Relaxed surfaces of VMn3Si4Co8 (Pm-3m)

Miller indices refer to the conventional cell with roughly a = 5.6 Å. A slab's termination, or an adsorbate's site, needn't be the most stable one. Unless it was free, the lattice is the bulk crystal's, which may come from another functional.

A (110) slab (24 Co, 9 Mn, 12 Si and 3 V atoms, net moment 53.8 μB), relaxed in r2SCAN with the first 16 atoms held:
48
Lattice="5.6043 0 0 0 7.9257 0 0 0 24.4902" pbc="T T F"
Co 1.385 3.963 11.243
Co 4.22 3.963 11.243
Co 1.385 0 11.289
Co 4.22 0 11.289
Si 0 1.981 11.266
Mn 2.802 1.981 11.266
Si 0 5.944 11.266
Mn 2.802 5.944 11.266
V 0 0 13.247
Si 2.802 0 13.247
Co 1.385 1.958 13.247
Co 4.22 1.958 13.247
Mn 0 3.963 13.247
Si 2.802 3.963 13.247
Co 1.385 5.967 13.247
Co 4.22 5.967 13.247
Mn 2.802 1.985 7.21
Mn 2.802 5.941 7.21
Co 1.329 0 7.314
Co 4.275 0 7.314
Si 0 1.977 7.364
Co 1.309 3.963 7.391
Co 4.296 3.963 7.391
Si 0 5.949 7.364
Si 2.802 0 9.215
Si 2.802 3.963 9.247
Mn 0 0 9.301
Co 1.399 1.995 9.299
Co 4.205 1.995 9.299
V 0 3.963 9.279
Co 1.399 5.93 9.299
Co 4.205 5.93 9.299
Co 1.379 0 15.197
Co 4.225 0 15.197
Mn 2.802 1.988 15.205
Mn 2.802 5.937 15.205
Si 0 1.978 15.268
Co 1.364 3.963 15.258
Co 4.24 3.963 15.258
Si 0 5.948 15.268
Si 2.802 0 17.126
Co 1.44 2.023 17.156
Co 4.165 2.023 17.156
Si 2.802 3.963 17.201
Co 1.44 5.902 17.156
Co 4.165 5.902 17.156
Mn 0 0 17.307
V 0 3.963 17.289

A (210) slab (40 Co, 15 Mn, 20 Si and 5 V atoms, net moment 91.7 μB), relaxed in r2SCAN with the first 28 atoms held:
80
Lattice="5.6043 0 0 0 12.5316 0 0 0 27.0624" pbc="T T F"
V 0 5.013 11.644
Si 2.802 5.013 11.644
Si 0 11.278 11.644
Mn 2.802 11.278 11.644
Co 1.385 0.619 12.293
Co 4.22 0.619 12.293
Co 1.385 6.87 12.263
Co 4.22 6.87 12.263
Si 0 2.506 12.897
Mn 2.802 2.506 12.897
Mn 0 8.772 12.897
Si 2.802 8.772 12.897
Co 1.385 4.393 13.502
Co 4.22 4.393 13.502
Co 1.385 10.674 13.531
Co 4.22 10.674 13.531
V 0 0 14.15
Si 2.802 0 14.15
Si 0 6.266 14.15
Mn 2.802 6.266 14.15
Co 1.385 1.858 14.77
Co 4.22 1.858 14.77
Co 1.385 8.138 14.799
Co 4.22 8.138 14.799
Mn 0 3.759 15.404
Si 2.802 3.759 15.404
Si 0 10.025 15.404
Mn 2.802 10.025 15.404
Co 1.34 10.605 7.38
Co 4.264 10.605 7.38
Mn 2.802 0.018 7.84
Mn 0 6.183 7.825
Si 0 12.471 7.97
Si 2.802 6.379 8.096
Co 1.288 1.859 8.522
Co 4.317 1.859 8.522
Co 1.416 8.195 8.53
Co 4.189 8.195 8.53
Mn 2.802 3.784 8.934
V 0 10.014 9.107
Si 2.802 10.04 9.142
Si 0 3.746 9.177
Co 1.37 5.633 9.787
Co 4.234 5.633 9.787
Co 1.397 11.896 9.799
Co 4.207 11.896 9.799
Si 2.802 1.297 10.31
Mn 0 1.254 10.415
Si 0 7.539 10.371
Mn 2.802 7.53 10.412
Co 1.405 3.161 11.011
Co 4.199 3.161 11.011
Co 1.386 9.403 11.013
Co 4.219 9.403 11.013
Co 1.385 5.665 16.017
Co 4.219 5.665 16.017
Co 1.371 11.9 16.024
Co 4.233 11.9 16.024
Mn 2.802 1.253 16.623
Si 0 1.218 16.696
V 0 7.504 16.665
Si 2.802 7.502 16.694
Co 1.373 3.108 17.268
Co 4.231 3.108 17.268
Co 1.4 9.392 17.277
Co 4.204 9.392 17.277
Si 0 5.003 17.893
Mn 2.802 5.012 17.883
Si 2.802 11.325 17.872
Mn 0 11.266 18.12
Co 1.465 0.729 18.499
Co 4.139 0.729 18.499
Co 1.36 6.851 18.514
Co 4.244 6.851 18.514
Si 0 8.682 19.021
Si 2.802 2.567 19.147
V 0 2.529 19.169
Mn 2.802 8.841 19.224
Co 1.391 4.376 19.657
Co 4.213 4.376 19.657

A (100) slab (16 Co, 6 Mn, 8 Si and 2 V atoms, net moment 36.8 μB), relaxed in r2SCAN with the first 16 atoms held:
32
Lattice="5.6043 0 0 0 5.6043 0 0 0 24.3512" pbc="T T F"
Co 1.385 1.385 10.049
Co 4.22 1.385 10.049
Co 1.385 4.22 10.049
Co 4.22 4.22 10.049
Si 0 0 11.467
Mn 2.802 0 11.467
Mn 0 2.802 11.467
Si 2.802 2.802 11.467
Co 1.385 1.385 12.884
Co 4.22 1.385 12.884
Co 1.385 4.22 12.884
Co 4.22 4.22 12.884
V 0 0 14.269
Si 2.802 0 14.269
Si 0 2.802 14.269
Mn 2.802 2.802 14.269
Co 1.383 1.383 7.356
Co 4.222 1.383 7.356
Co 1.383 4.222 7.356
Co 4.222 4.222 7.356
V 0 0 8.559
Si 2.802 0 8.632
Si 0 2.802 8.632
Mn 2.802 2.802 8.647
Co 1.39 1.39 15.682
Co 4.214 1.39 15.682
Co 1.39 4.214 15.682
Co 4.214 4.214 15.682
Si 2.802 2.802 16.909
Si 0 0 16.953
Mn 2.802 0 17.231
Mn 0 2.802 17.231

A (211) slab (40 Co, 15 Mn, 20 Si and 5 V atoms, net moment 88.5 μB), relaxed in r2SCAN with the first 24 atoms held:
80
Lattice="7.9257 0 0 0 9.7069 0 0 0 26.0264" pbc="T T F"
Co 3.963 5.672 11.829
Co 0 0.837 11.856
Co 3.963 0.799 11.883
V 0 3.236 11.856
Mn 3.963 3.236 11.856
Co 0 5.634 11.856
Si 0 8.089 11.856
Si 3.963 8.089 11.856
Si 1.981 1.618 13
Si 5.944 1.618 13
Co 1.958 4.035 12.987
Co 5.967 4.035 12.987
Mn 1.981 6.471 13
Mn 5.944 6.471 13
Co 2.005 8.907 13.013
Co 5.921 8.907 13.013
Mn 0 0 14.144
V 3.963 0 14.144
Co 0 2.436 14.117
Co 3.963 2.398 14.144
Si 0 4.853 14.144
Si 3.963 4.853 14.144
Co 3.963 7.309 14.144
Co 0 7.271 14.171
V 0 9.634 7.287
Co 0 2.345 7.384
Si 0 4.757 7.44
Co 0 7.13 7.426
Mn 2.066 3.233 8.349
Mn 5.859 3.233 8.349
Co 1.895 0.714 8.463
Co 6.03 0.714 8.463
Co 1.929 5.709 8.513
Co 5.996 5.709 8.513
Si 1.954 8.057 8.456
Si 5.971 8.057 8.456
V 3.963 6.491 9.403
Si 3.963 1.657 9.517
Co 3.963 8.93 9.459
Si 0 1.61 9.58
Co 3.963 4.134 9.595
Co 0 8.904 9.583
Co 0 4.012 9.652
Mn 0 6.473 9.66
Mn 2.001 -0.001 10.722
Mn 5.924 -0.001 10.722
Co 1.967 2.443 10.713
Co 5.959 2.443 10.713
Si 1.994 4.865 10.707
Si 5.932 4.865 10.707
Co 2.023 7.28 10.725
Co 5.903 7.28 10.725
Co 2.002 0.797 15.276
Co 5.924 0.797 15.276
Mn 1.998 3.232 15.282
Mn 5.928 3.232 15.282
Co 1.976 5.664 15.267
Co 5.95 5.664 15.267
Si 1.99 8.083 15.302
Si 5.936 8.083 15.302
Si 3.963 1.587 16.445
Co 0 4.058 16.368
V 0 6.486 16.421
Co 0 8.919 16.385
Co 3.963 8.881 16.354
Si 0 1.636 16.476
Co 3.963 3.966 16.538
Mn 3.963 6.427 16.545
Co 1.994 2.502 17.533
Co 5.931 2.502 17.533
Si 1.962 4.881 17.517
Si 5.964 4.881 17.517
Co 1.907 7.257 17.503
Co 6.018 7.257 17.503
Mn 2.056 0.013 17.65
Mn 5.87 0.013 17.65
Co 0 5.793 18.453
Si 0 8.14 18.593
Co 0 0.794 18.665
Mn 0 3.296 18.706
